Relaxed crystal structures

TlPbI3 (Cmcm), relaxed in PBE:
{"group": "Cmcm", "cell": {"a": 4.694, "b": 15.495, "c": 11.99}, "sites": [["Pb", "4a", 0, 0, 0], ["Tl", "4c", 0, 0.7489, 0.25], ["I", "4c", 0, 0.0821, 0.25], ["I", "8f", 0, 0.3601, 0.0579]]}

Pb2IF3 (P-3m1), relaxed in PBE:
{"group": "P-3m1", "cell": {"a": 4.38, "c": 7.75}, "sites": [["Pb", "2d", "1/3", "2/3", 0.1811], ["F", "2d", "1/3", "2/3", 0.86], ["F", "1a", 0, 0, 0], ["I", "1b", 0, 0, 0.5]]}

Pb3IF5 (Cmcm), relaxed in PBE:
{"group": "Cmcm", "cell": {"a": 3.99, "b": 14.19, "c": 13.22}, "sites": [["Pb", "4c", 0, 0.1316, 0.25], ["Pb", "8f", 0, 0.3772, 0.0258], ["I", "4c", 0, 0.8295, 0.25], ["F", "4a", 0, 0, 0], ["F", "8f", 0, 0.1993, 0.0541], ["F", "8f", 0, 0.4233, 0.6457]]}

Pb3IF5 (P4/n), relaxed in PBE:
{"group": "P4/n", "origin": 2, "cell": {"a": 6.06, "c": 10.218}, "sites": [["Pb", "2a", 0.25, 0.75, 0], ["I", "2b", 0.25, 0.75, 0.5], ["Pb", "2c", 0.25, 0.25, 0.2562], ["Pb", "2c", 0.25, 0.25, 0.6994], ["F", "2c", 0.25, 0.25, 0.0323], ["F", "8g", 0.5545, 0.4748, 0.1748]]}

Pb3IF5 (Pmn21), relaxed in PBE:
{"group": "Pmn2_1", "cell": {"a": 4.205, "b": 11.59, "c": 7.653}, "sites": [["Pb", "2a", 0, 0.004, 0.095], ["Pb", "2a", 0, 0.2923, 0.4424], ["Pb", "2a", 0, 0.7252, 0.4436], ["F", "2a", 0, 0.0863, 0.4114], ["F", "2a", 0, 0.1309, 0.8478], ["F", "2a", 0, 0.8867, 0.6307], ["F", "2a", 0, 0.7617, 0.093], ["F", "2a", 0, 0.2776, 0.1278], ["I", "2a", 0, 0.4968, 0.776]]}

PbIBr (Pnma), relaxed in PBE:
{"group": "Pnma", "cell": {"a": 8.617, "b": 4.421, "c": 12.828}, "sites": [["Pb", "4c", 0.1161, 0.25, 0.1399], ["Br", "4c", 0.8197, 0.25, 0.0278], ["I", "4c", 0.5436, 0.25, 0.7875]]}

Pb3IF5 (P21/m), relaxed in PBE:
{"group": "P2_1/m", "cell": {"a": 10.435, "b": 4.188, "c": 8.959, "beta": 97.73}, "sites": [["I", "2e", 0.2997, 0.25, 0.1546], ["Pb", "2e", 0.5678, 0.75, 0.3232], ["Pb", "2e", 0.1461, 0.75, 0.4151], ["Pb", "2e", 0.1327, 0.75, 0.8959], ["F", "2e", 0.2199, 0.25, 0.551], ["F", "2e", 0.5938, 0.25, 0.4952], ["F", "2e", 0.6731, 0.25, 0.2139], ["F", "2e", -0.0241, 0.25, 0.3714], ["F", "2e", 1.0053, 0.25, 0.8636]]}

Pb4O3I2 (C222), relaxed in PBE:
{"group": "C222", "cell": {"a": 5.9, "b": 13.914, "c": 5.897}, "sites": [["Pb", "8l", 0.2687, 0.0905, 0.2694], ["O", "2b", 0, 0.5, 0], ["O", "2c", 0.5, 0, 0.5], ["O", "2d", 0, 0, 0.5], ["I", "4k", 0.25, 0.25, 0.7386]]}

Pb3IF5 (P-6m2), relaxed in PBE:
{"group": "P-6m2", "cell": {"a": 4.276, "c": 12.497}, "sites": [["Pb", "1a", 0, 0, 0], ["Pb", "2h", "1/3", "2/3", 0.2989], ["F", "1e", "2/3", "1/3", 0], ["F", "2h", "1/3", "2/3", 0.1209], ["F", "2g", 0, 0, 0.2643], ["I", "1f", "2/3", "1/3", 0.5]]}
